Relaxed structures from a DFT study of the reaction O-Hf(NEtMe)3* → O-Hf(NEtMe)(NMeCHMe)* + HNEtMe (hydrogen transfer between ligands; following O-H* + Hf(NEtMe)4 → O-Hf(NEtMe)3* + HNEtMe; the grafted Hf is bonded to two O of the surface) on hydroxylated monoclinic HfO2(-111), with 2.3 terminal OH and 2.3 bridging OH per nm²

They can include metastable forms and reference structures, such as a clean host or a free molecule. Learned potentials proposed many of the starting structures, and made any amorphous part.

A slab (C6H26Hf37N2O78), relaxed in r2SCAN+rVV10 with the first 45 atoms held:
149
Lattice="11.8704 0 0 -4.9449 11.0328 0 0 0 30" pbc="T T F"
H 5.751 0.775 6.004
H 0.148 4.439 6
H 6.411 8.122 6.001
O 6.536 0.742 6.556
O 0.933 4.409 6.553
O 7.196 8.091 6.554
H 7.313 2.317 6.789
H 1.708 5.995 6.787
H -3.897 9.674 6.787
O 7.827 3.063 7.194
O 2.221 6.74 7.193
O -3.384 10.418 7.194
O 10.59 0.437 7.717
O 4.985 4.115 7.717
O -0.62 7.793 7.717
O 4.18 0.523 7.891
O -1.425 4.201 7.891
O 4.84 7.878 7.891
O 1.743 1.992 8.309
Hf 9.5 2.307 8.263
O 8.008 5.67 8.308
Hf 3.895 5.984 8.263
O 2.403 9.348 8.307
Hf -1.71 9.662 8.263
Hf 6.26 0.164 8.485
O 8.253 0.694 8.528
Hf 3.756 2.563 8.468
Hf 0.655 3.841 8.484
O 2.648 4.372 8.528
Hf -1.849 6.241 8.467
Hf 6.92 7.519 8.484
O -2.957 8.05 8.527
Hf 4.416 9.918 8.467
Hf 0.508 0.409 8.787
Hf 6.774 4.087 8.787
Hf 1.168 7.764 8.787
O 5.817 2.116 9.188
O 0.213 5.793 9.187
O 6.478 9.47 9.187
O -0.556 2.245 9.378
O 5.71 5.923 9.378
O 0.104 9.6 9.378
O 8.502 3.201 9.728
O 2.897 6.879 9.728
O -2.708 10.556 9.728
O 3.698 2.76 10.43
O -1.91 6.453 10.44
O 4.361 10.114 10.432
O 6.607 0.146 10.788
O 1.006 3.822 10.788
O 7.287 7.507 10.807
O 0.208 0.291 10.941
O 6.475 3.981 10.937
O 0.864 7.664 10.947
Hf 5.494 1.975 11.288
Hf -0.13 5.668 11.32
Hf 6.158 9.326 11.291
Hf -0.268 2.275 11.534
Hf 6.004 5.963 11.54
O 4.221 0.416 11.621
O -1.385 4.08 11.603
O 4.886 7.772 11.612
Hf 0.384 9.639 11.598
O 9.622 1.675 11.663
Hf 8.513 3.489 11.746
O 4.023 5.365 11.664
Hf 2.902 7.179 11.742
O -1.584 9.035 11.704
Hf -2.686 10.846 11.751
Hf 8.358 0.119 11.97
Hf 2.757 3.807 11.958
Hf -2.808 7.445 12.036
O 1.778 1.786 12.347
O 8.038 5.466 12.369
O 2.423 9.159 12.354
O 7.225 1.945 12.502
O 1.636 5.636 12.493
O -3.965 9.307 12.528
O 4.562 3.015 12.831
O 5.204 10.357 12.837
O -1.067 6.632 12.882
O -0.281 2.525 13.563
O 5.983 6.215 13.574
O 0.36 9.921 13.633
O 8.801 3.483 13.892
O 3.209 7.202 13.9
O 2.426 3.68 14.04
O -2.39 10.896 13.982
O 3.09 11.028 14.073
O -3.163 7.325 14.16
Hf 1.47 1.7 14.479
Hf 7.738 5.345 14.494
Hf 2.098 9.045 14.481
O 6.24 8.753 14.719
Hf -3.674 9.307 14.743
O 5.6 1.43 14.799
Hf 7.599 1.931 14.794
Hf 4.503 3.263 14.779
O 0.007 5.02 14.75
Hf 1.989 5.601 14.773
Hf 5.128 10.569 14.794
O 0.217 0.11 14.967
Hf -1.267 3.429 15.039
O 6.518 3.784 15.007
Hf -1.087 6.778 14.984
Hf 4.988 7.156 15.017
O 0.919 7.429 14.97
Hf -0.61 10.946 15.196
O 9.667 1.557 15.42
O 4.063 5.264 15.402
O -1.511 8.925 15.425
O 3.261 1.776 15.533
O 9.49 5.212 15.561
O 3.914 9.018 15.563
O 0.427 2.691 16.099
O 6.675 6.398 16.105
O 1.157 10.076 16.086
H 0.946 3.454 16.475
H 7.184 7.12 16.521
H 1.692 10.81 16.485
O 7.362 1.35 16.74
O 1.755 4.96 16.705
O -3.784 8.883 16.731
H 1.701 0.437 17.179
H 8.189 1.317 17.228
H 2.588 4.895 17.181
N -0.908 6.937 17.246
H 1.009 7.834 17.191
Hf -1.996 8.785 17.422
N -1.26 10.811 17.595
H 9.089 6.2 17.802
C 0.281 7.466 17.905
C 2.447 0.517 17.974
H 5.117 1.269 18.112
H 2.668 1.585 18.068
C -1.959 6.738 18.287
C 4.793 0.271 18.429
H 0.707 10.641 18.358
H 0.742 6.718 18.552
H 0.029 8.315 18.604
H -3.48 9.978 19.152
H -1.113 5.025 19.341
C -3.125 11.016 19.261
H 4.503 0.334 19.483
H 0.931 0.561 19.521
C -1.558 6.008 19.549
H 2.507 0.02 20.107
H -2.452 5.841 20.153
H -0.855 6.562 20.173

A slab (C6H26Hf37N2O78), relaxed in r2SCAN+rVV10 with the first 45 atoms held:
149
Lattice="11.8704 0 0 -4.9449 11.0328 0 0 0 30" pbc="T T F"
H 5.751 0.775 6.004
H 0.148 4.439 6
H 6.411 8.122 6.001
O 6.536 0.742 6.556
O 0.933 4.409 6.553
O 7.196 8.091 6.554
H 7.313 2.317 6.789
H 1.708 5.995 6.787
H -3.897 9.674 6.787
O 7.827 3.063 7.194
O 2.221 6.74 7.193
O -3.384 10.418 7.194
O 10.59 0.437 7.717
O 4.985 4.115 7.717
O -0.62 7.793 7.717
O 4.18 0.523 7.891
O -1.425 4.201 7.891
O 4.84 7.878 7.891
O 1.743 1.992 8.309
Hf 9.5 2.307 8.263
O 8.008 5.67 8.308
Hf 3.895 5.984 8.263
O 2.403 9.348 8.307
Hf -1.71 9.662 8.263
Hf 6.26 0.164 8.485
O 8.253 0.694 8.528
Hf 3.756 2.563 8.468
Hf 0.655 3.841 8.484
O 2.648 4.372 8.528
Hf -1.849 6.241 8.467
Hf 6.92 7.519 8.484
O -2.957 8.05 8.527
Hf 4.416 9.918 8.467
Hf 0.508 0.409 8.787
Hf 6.774 4.087 8.787
Hf 1.168 7.764 8.787
O 5.817 2.116 9.188
O 0.213 5.793 9.187
O 6.478 9.47 9.187
O -0.556 2.245 9.378
O 5.71 5.923 9.378
O 0.104 9.6 9.378
O 8.502 3.201 9.728
O 2.897 6.879 9.728
O -2.708 10.556 9.728
O 3.695 2.754 10.43
O -1.906 6.452 10.44
O 4.36 10.119 10.431
O 6.606 0.144 10.789
O 1.006 3.822 10.787
O 7.284 7.505 10.8
O 0.208 0.295 10.938
O 6.474 3.98 10.936
O 0.864 7.662 10.947
Hf 5.494 1.973 11.287
Hf -0.122 5.662 11.307
Hf 6.154 9.331 11.292
Hf -0.27 2.274 11.537
Hf 5.999 5.96 11.537
O 4.224 0.413 11.634
O -1.383 4.085 11.605
O 4.885 7.771 11.606
Hf 0.388 9.637 11.601
O 9.624 1.676 11.664
Hf 8.513 3.488 11.748
O 4.02 5.364 11.662
Hf 2.901 7.178 11.745
O -1.583 9.031 11.697
Hf -2.686 10.84 11.754
Hf 8.357 0.119 11.975
Hf 2.757 3.808 11.962
Hf -2.827 7.459 12.016
O 1.777 1.779 12.351
O 8.039 5.466 12.36
O 2.431 9.157 12.354
O 7.227 1.945 12.499
O 1.63 5.636 12.496
O -3.969 9.31 12.516
O 4.566 3.022 12.824
O 5.206 10.36 12.837
O -1.059 6.645 12.879
O -0.282 2.537 13.568
O 5.982 6.221 13.567
O 0.367 9.894 13.633
O 8.808 3.479 13.897
O 3.211 7.194 13.903
O 2.429 3.684 14.038
O -2.389 10.863 13.996
O -3.17 7.34 14.124
O 3.096 11.03 14.077
Hf 1.471 1.685 14.476
Hf 7.735 5.349 14.483
Hf 2.104 9.031 14.492
O 6.241 8.752 14.715
O 5.604 1.427 14.785
Hf 7.603 1.93 14.801
Hf 4.506 3.261 14.772
O 0.017 5.029 14.792
Hf 2.004 5.596 14.797
Hf -3.68 9.291 14.769
Hf 5.129 10.57 14.797
Hf -1.08 6.796 14.902
O 0.217 0.103 14.972
O 6.521 3.783 14.997
Hf 4.992 7.153 15.021
O 0.931 7.417 15.008
Hf -1.264 3.431 15.05
Hf -0.59 10.943 15.198
O 9.669 1.561 15.431
O 4.078 5.261 15.402
O -1.47 8.863 15.42
O 3.262 1.766 15.499
O 9.502 5.258 15.502
O 3.925 9.014 15.561
O 0.448 2.671 16.091
O 6.685 6.399 16.095
O 1.184 10.074 16.07
H 0.978 3.421 16.476
H 7.198 7.116 16.52
H 1.702 10.8 16.5
O 7.342 1.371 16.75
O 1.783 4.93 16.715
O -3.77 8.84 16.751
H 2.594 4.888 17.228
H 1.86 0.575 17.26
H 8.155 1.348 17.262
H -0.664 4.685 17.354
Hf -1.941 8.768 17.411
N -1.148 10.788 17.499
H 3.472 2.476 17.816
C -0.822 6.792 17.835
H 0.277 6.881 17.756
C 2.629 0.506 18.033
H -2.243 5.149 18.051
C -1.167 5.329 18.079
H 0.634 9.98 18.327
H 5.461 0.7 18.47
C -0.057 10.801 18.507
C 2.93 1.9 18.566
H 1.993 2.416 18.781
N -1.341 7.647 18.928
H -2.777 10.962 18.863
H -0.787 5.004 19.055
H 3.523 1.87 19.479
H -0.467 10.682 19.517
C -0.955 7.351 20.278
H 0.14 7.291 20.377
H -1.367 6.402 20.645
H -1.311 8.138 20.947

A slab (C6H26Hf37N2O78), relaxed in r2SCAN+rVV10 with the first 45 atoms held:
149
Lattice="11.8704 0 0 -4.9449 11.0328 0 0 0 30" pbc="T T F"
H 5.751 0.775 6.004
H 0.148 4.439 6
H 6.411 8.122 6.001
O 6.536 0.742 6.556
O 0.933 4.409 6.553
O 7.196 8.091 6.554
H 7.313 2.317 6.789
H 1.708 5.995 6.787
H -3.897 9.674 6.787
O 7.827 3.063 7.194
O 2.221 6.74 7.193
O -3.384 10.418 7.194
O 10.59 0.437 7.717
O 4.985 4.115 7.717
O -0.62 7.793 7.717
O 4.18 0.523 7.891
O -1.425 4.201 7.891
O 4.84 7.878 7.891
O 1.743 1.992 8.309
Hf 9.5 2.307 8.263
O 8.008 5.67 8.308
Hf 3.895 5.984 8.263
O 2.403 9.348 8.307
Hf -1.71 9.662 8.263
Hf 6.26 0.164 8.485
O 8.253 0.694 8.528
Hf 3.756 2.563 8.468
Hf 0.655 3.841 8.484
O 2.648 4.372 8.528
Hf -1.849 6.241 8.467
Hf 6.92 7.519 8.484
O -2.957 8.05 8.527
Hf 4.416 9.918 8.467
Hf 0.508 0.409 8.787
Hf 6.774 4.087 8.787
Hf 1.168 7.764 8.787
O 5.817 2.116 9.188
O 0.213 5.793 9.187
O 6.478 9.47 9.187
O -0.556 2.245 9.378
O 5.71 5.923 9.378
O 0.104 9.6 9.378
O 8.502 3.201 9.728
O 2.897 6.879 9.728
O -2.708 10.556 9.728
O 3.697 2.758 10.429
O -1.907 6.454 10.441
O 4.359 10.114 10.432
O 6.606 0.142 10.788
O 1.007 3.825 10.787
O 7.286 7.506 10.805
O 0.208 0.291 10.94
O 6.475 3.982 10.936
O 0.864 7.664 10.948
Hf 5.494 1.973 11.286
Hf -0.127 5.666 11.316
Hf 6.157 9.328 11.292
Hf -0.267 2.274 11.53
Hf 6 5.963 11.538
O 4.222 0.414 11.623
O -1.384 4.083 11.603
O 4.884 7.772 11.61
Hf 0.386 9.64 11.605
O 9.624 1.676 11.664
Hf 8.513 3.489 11.745
O 4.019 5.367 11.665
Hf 2.9 7.181 11.745
O -1.583 9.033 11.705
Hf -2.686 10.845 11.754
Hf 8.357 0.119 11.973
Hf 2.757 3.806 11.96
Hf -2.813 7.449 12.029
O 1.779 1.783 12.347
O 8.038 5.47 12.365
O 2.419 9.158 12.363
O 7.227 1.943 12.494
O 1.632 5.638 12.5
O -3.967 9.304 12.527
O 4.565 3.019 12.825
O 5.205 10.358 12.835
O -1.059 6.636 12.886
O -0.271 2.535 13.554
O 5.98 6.215 13.571
O 0.36 9.918 13.644
O 8.797 3.484 13.89
O 3.203 7.205 13.905
O 2.425 3.684 14.037
O -2.393 10.884 13.98
O -3.152 7.332 14.15
O 3.089 11.026 14.075
Hf 1.471 1.689 14.485
Hf 7.731 5.347 14.488
Hf 2.094 9.047 14.5
O 6.238 8.749 14.71
Hf -3.68 9.302 14.748
O 5.603 1.431 14.797
Hf 7.594 1.93 14.792
Hf 4.503 3.26 14.774
O 0.008 5.031 14.777
Hf 1.995 5.6 14.777
Hf 5.127 10.567 14.794
O 0.218 0.1 14.971
Hf -1.264 3.42 15.023
O 6.518 3.787 15.008
Hf -1.085 6.783 14.958
Hf 4.986 7.154 15.02
O 0.923 7.427 15.012
Hf -0.621 10.934 15.211
O 9.684 1.556 15.397
O 4.063 5.266 15.403
O -1.473 8.936 15.43
O 3.258 1.777 15.508
O 9.495 5.224 15.54
O 3.917 9.018 15.567
O 0.42 2.683 16.09
O 6.68 6.402 16.099
O 1.153 10.09 16.108
H 0.947 3.438 16.473
H 7.194 7.149 16.475
H 1.684 10.811 16.529
O 7.418 1.362 16.736
O 1.763 4.923 16.706
O -3.784 8.762 16.718
H 8.254 1.319 17.207
H 2.595 4.828 17.178
N -0.977 6.937 17.35
H 5.136 1.465 17.364
Hf -1.994 8.855 17.418
H 0.549 8.44 17.458
H 2.641 0.767 17.559
H -2.186 5.264 17.713
H 1.113 6.799 17.732
C 3.458 0.065 17.788
C 0.281 7.481 17.923
C 4.707 0.856 18.162
C -1.547 5.942 18.277
H 5.498 0.186 18.506
H -0.74 5.348 18.723
H 8.598 7.101 18.927
N -1.903 10.204 18.873
H 4.478 1.549 18.981
H 0.2 7.639 19.006
C -2.385 6.615 19.364
H 1.676 0.488 19.783
H -1.811 7.361 19.925
C -2.456 10.825 20.044
H 9.094 5.899 20.089
H 3.24 0.364 20.607
H -2.861 10.066 20.718

A slab (C6H26Hf37N2O78), relaxed in r2SCAN+rVV10 with the first 45 atoms held:
149
Lattice="11.8704 0 0 -4.9449 11.0328 0 0 0 30" pbc="T T F"
H 5.751 0.775 6.004
H 0.148 4.439 6
H 6.411 8.122 6.001
O 6.536 0.742 6.556
O 0.933 4.409 6.553
O 7.196 8.091 6.554
H 7.313 2.317 6.789
H 1.708 5.995 6.787
H -3.897 9.674 6.787
O 7.827 3.063 7.194
O 2.221 6.74 7.193
O -3.384 10.418 7.194
O 10.59 0.437 7.717
O 4.985 4.115 7.717
O -0.62 7.793 7.717
O 4.18 0.523 7.891
O -1.425 4.201 7.891
O 4.84 7.878 7.891
O 1.743 1.992 8.309
Hf 9.5 2.307 8.263
O 8.008 5.67 8.308
Hf 3.895 5.984 8.263
O 2.403 9.348 8.307
Hf -1.71 9.662 8.263
Hf 6.26 0.164 8.485
O 8.253 0.694 8.528
Hf 3.756 2.563 8.468
Hf 0.655 3.841 8.484
O 2.648 4.372 8.528
Hf -1.849 6.241 8.467
Hf 6.92 7.519 8.484
O -2.957 8.05 8.527
Hf 4.416 9.918 8.467
Hf 0.508 0.409 8.787
Hf 6.774 4.087 8.787
Hf 1.168 7.764 8.787
O 5.817 2.116 9.188
O 0.213 5.793 9.187
O 6.478 9.47 9.187
O -0.556 2.245 9.378
O 5.71 5.923 9.378
O 0.104 9.6 9.378
O 8.502 3.201 9.728
O 2.897 6.879 9.728
O -2.708 10.556 9.728
O 3.698 2.759 10.43
O -1.91 6.453 10.44
O 4.361 10.114 10.432
O 6.606 0.146 10.787
O 1.006 3.822 10.788
O 7.288 7.506 10.807
O 0.208 0.291 10.941
O 6.475 3.981 10.937
O 0.864 7.663 10.947
Hf 5.494 1.975 11.287
Hf -0.13 5.668 11.321
Hf 6.159 9.327 11.292
Hf -0.268 2.275 11.534
Hf 6.004 5.963 11.54
O 4.221 0.416 11.62
O -1.385 4.08 11.602
O 4.886 7.772 11.611
Hf 0.384 9.639 11.598
O 9.622 1.675 11.662
Hf 8.513 3.489 11.746
O 4.023 5.365 11.664
Hf 2.902 7.179 11.742
O -1.585 9.035 11.704
Hf -2.686 10.846 11.751
Hf 8.358 0.119 11.97
Hf 2.758 3.807 11.959
Hf -2.808 7.445 12.035
O 1.778 1.786 12.347
O 8.038 5.466 12.369
O 2.423 9.159 12.353
O 7.225 1.944 12.501
O 1.637 5.637 12.494
O -3.965 9.307 12.528
O 4.563 3.015 12.83
O 5.204 10.357 12.836
O -1.067 6.632 12.882
O -0.281 2.524 13.563
O 5.983 6.215 13.574
O 0.36 9.92 13.633
O 8.801 3.482 13.892
O 3.209 7.203 13.9
O 2.426 3.679 14.04
O -2.39 10.895 13.982
O 3.09 11.028 14.073
O -3.162 7.324 14.16
Hf 1.471 1.7 14.479
Hf 7.738 5.345 14.494
Hf 2.099 9.045 14.481
O 0.007 5.02 14.75
O 6.24 8.753 14.72
Hf -3.674 9.307 14.743
O 5.6 1.429 14.799
Hf 7.598 1.931 14.794
Hf 4.502 3.263 14.779
Hf 1.989 5.601 14.773
Hf 5.128 10.569 14.794
O 0.218 0.11 14.968
Hf -1.267 3.429 15.039
O 6.518 3.784 15.008
Hf -1.087 6.778 14.983
Hf 4.989 7.155 15.018
O 0.92 7.429 14.97
Hf -0.61 10.945 15.196
O 9.667 1.557 15.42
O 4.063 5.265 15.401
O -1.511 8.925 15.426
O 3.261 1.775 15.533
O 9.491 5.211 15.56
O 3.915 9.018 15.564
O 0.427 2.691 16.099
O 6.675 6.398 16.105
O 1.157 10.075 16.086
H 0.946 3.455 16.475
H 7.185 7.119 16.522
H 1.692 10.809 16.486
O 7.361 1.35 16.741
O 1.753 4.961 16.705
O -3.784 8.881 16.731
H 1.7 0.428 17.173
H 8.189 1.315 17.227
H 2.585 4.898 17.182
N -0.906 6.937 17.244
H 1.002 7.852 17.191
Hf -1.997 8.783 17.424
N -1.261 10.81 17.594
H 9.092 6.196 17.797
C 0.281 7.468 17.903
C 2.446 0.519 17.966
H 2.667 1.589 18.045
H 5.113 1.268 18.119
C -1.955 6.732 18.284
C 4.791 0.268 18.431
H 0.706 10.639 18.356
H 0.753 6.717 18.54
H 0.023 8.306 18.614
H -3.462 9.993 19.175
C 1.82 0.006 19.261
H -1.107 5.008 19.317
H 4.501 0.324 19.485
H 0.92 0.576 19.5
C -1.55 5.989 19.538
H 2.499 0.075 20.11
H -2.44 5.816 20.145
H -0.842 6.534 20.164

A slab (C6H26Hf37N2O78), relaxed in r2SCAN+rVV10 with the first 45 atoms held:
149
Lattice="11.8704 0 0 -4.9449 11.0328 0 0 0 30" pbc="T T F"
H 5.751 0.775 6.004
H 0.148 4.439 6
H 6.411 8.122 6.001
O 6.536 0.742 6.556
O 0.933 4.409 6.553
O 7.196 8.091 6.554
H 7.313 2.317 6.789
H 1.708 5.995 6.787
H -3.897 9.674 6.787
O 7.827 3.063 7.194
O 2.221 6.74 7.193
O -3.384 10.418 7.194
O 10.59 0.437 7.717
O 4.985 4.115 7.717
O -0.62 7.793 7.717
O 4.18 0.523 7.891
O -1.425 4.201 7.891
O 4.84 7.878 7.891
O 1.743 1.992 8.309
Hf 9.5 2.307 8.263
O 8.008 5.67 8.308
Hf 3.895 5.984 8.263
O 2.403 9.348 8.307
Hf -1.71 9.662 8.263
Hf 6.26 0.164 8.485
O 8.253 0.694 8.528
Hf 3.756 2.563 8.468
Hf 0.655 3.841 8.484
O 2.648 4.372 8.528
Hf -1.849 6.241 8.467
Hf 6.92 7.519 8.484
O -2.957 8.05 8.527
Hf 4.416 9.918 8.467
Hf 0.508 0.409 8.787
Hf 6.774 4.087 8.787
Hf 1.168 7.764 8.787
O 5.817 2.116 9.188
O 0.213 5.793 9.187
O 6.478 9.47 9.187
O -0.556 2.245 9.378
O 5.71 5.923 9.378
O 0.104 9.6 9.378
O 8.502 3.201 9.728
O 2.897 6.879 9.728
O -2.708 10.556 9.728
O 3.699 2.759 10.429
O -1.91 6.454 10.44
O 4.361 10.115 10.432
O 6.607 0.146 10.788
O 1.006 3.822 10.788
O 7.288 7.506 10.807
O 0.208 0.291 10.941
O 6.476 3.982 10.937
O 0.864 7.664 10.948
Hf 5.495 1.974 11.287
Hf -0.131 5.668 11.32
Hf 6.159 9.327 11.292
Hf -0.269 2.275 11.533
Hf 6.004 5.963 11.54
O 4.221 0.416 11.62
O -1.385 4.08 11.6
O 4.886 7.771 11.61
Hf 0.384 9.64 11.6
O 9.622 1.674 11.662
Hf 8.513 3.489 11.746
O 4.023 5.366 11.664
Hf 2.902 7.179 11.741
O -1.584 9.034 11.704
Hf -2.686 10.844 11.752
Hf 8.358 0.119 11.971
Hf 2.757 3.808 11.957
Hf -2.809 7.446 12.037
O 1.778 1.785 12.345
O 8.039 5.467 12.37
O 2.424 9.159 12.353
O 7.225 1.944 12.502
O 1.636 5.637 12.493
O -3.966 9.305 12.53
O 4.564 3.018 12.827
O 5.204 10.353 12.838
O -1.068 6.631 12.882
O -0.283 2.525 13.561
O 5.985 6.219 13.574
O 0.361 9.92 13.635
O 8.802 3.481 13.892
O 3.21 7.201 13.899
O 2.426 3.681 14.037
O -2.388 10.89 13.983
O 3.091 11.029 14.074
O -3.16 7.327 14.166
Hf 1.469 1.696 14.473
Hf 7.739 5.344 14.494
Hf 2.1 9.043 14.479
O 0.007 5.019 14.75
O 6.243 8.754 14.732
Hf -3.671 9.312 14.748
O 5.6 1.432 14.795
Hf 7.6 1.931 14.795
Hf 4.502 3.263 14.774
Hf 1.99 5.6 14.772
Hf 5.128 10.568 14.796
O 0.216 0.113 14.961
Hf -1.266 3.427 15.04
O 6.517 3.785 15.002
Hf -1.087 6.776 14.983
Hf 4.989 7.156 15.019
O 0.92 7.428 14.972
Hf -0.601 10.95 15.206
O 9.663 1.557 15.425
O 4.063 5.263 15.401
O -1.508 8.927 15.433
O 3.257 1.769 15.519
O 9.49 5.208 15.559
O 3.915 9.016 15.562
O 0.431 2.688 16.097
O 6.674 6.395 16.108
O 1.171 10.078 16.08
H 0.949 3.453 16.471
H 7.182 7.111 16.533
H 1.699 10.815 16.485
O 7.344 1.356 16.744
O 1.751 4.957 16.703
O -3.772 8.926 16.746
H 8.165 1.324 17.243
H 2.578 4.892 17.188
N -0.921 6.932 17.24
H 0.989 7.848 17.208
H 1.798 0.491 17.294
Hf -1.987 8.792 17.423
N -1.176 10.804 17.603
H 3.282 2.499 17.806
H 9.06 6.225 17.78
C 0.276 7.429 17.91
C 2.551 0.491 18.086
C -1.976 6.735 18.275
H 0.743 10.334 18.35
H 5.281 1.004 18.486
H 0.758 6.644 18.496
C 2.76 1.921 18.567
C -0.07 11.025 18.556
H 1.787 2.385 18.735
H 0.019 8.221 18.665
H -2.846 10.962 18.932
H -1.179 4.968 19.273
H 3.326 1.964 19.497
C -1.588 5.959 19.514
H -0.405 10.866 19.591
H -2.479 5.806 20.126
H -0.857 6.47 20.143
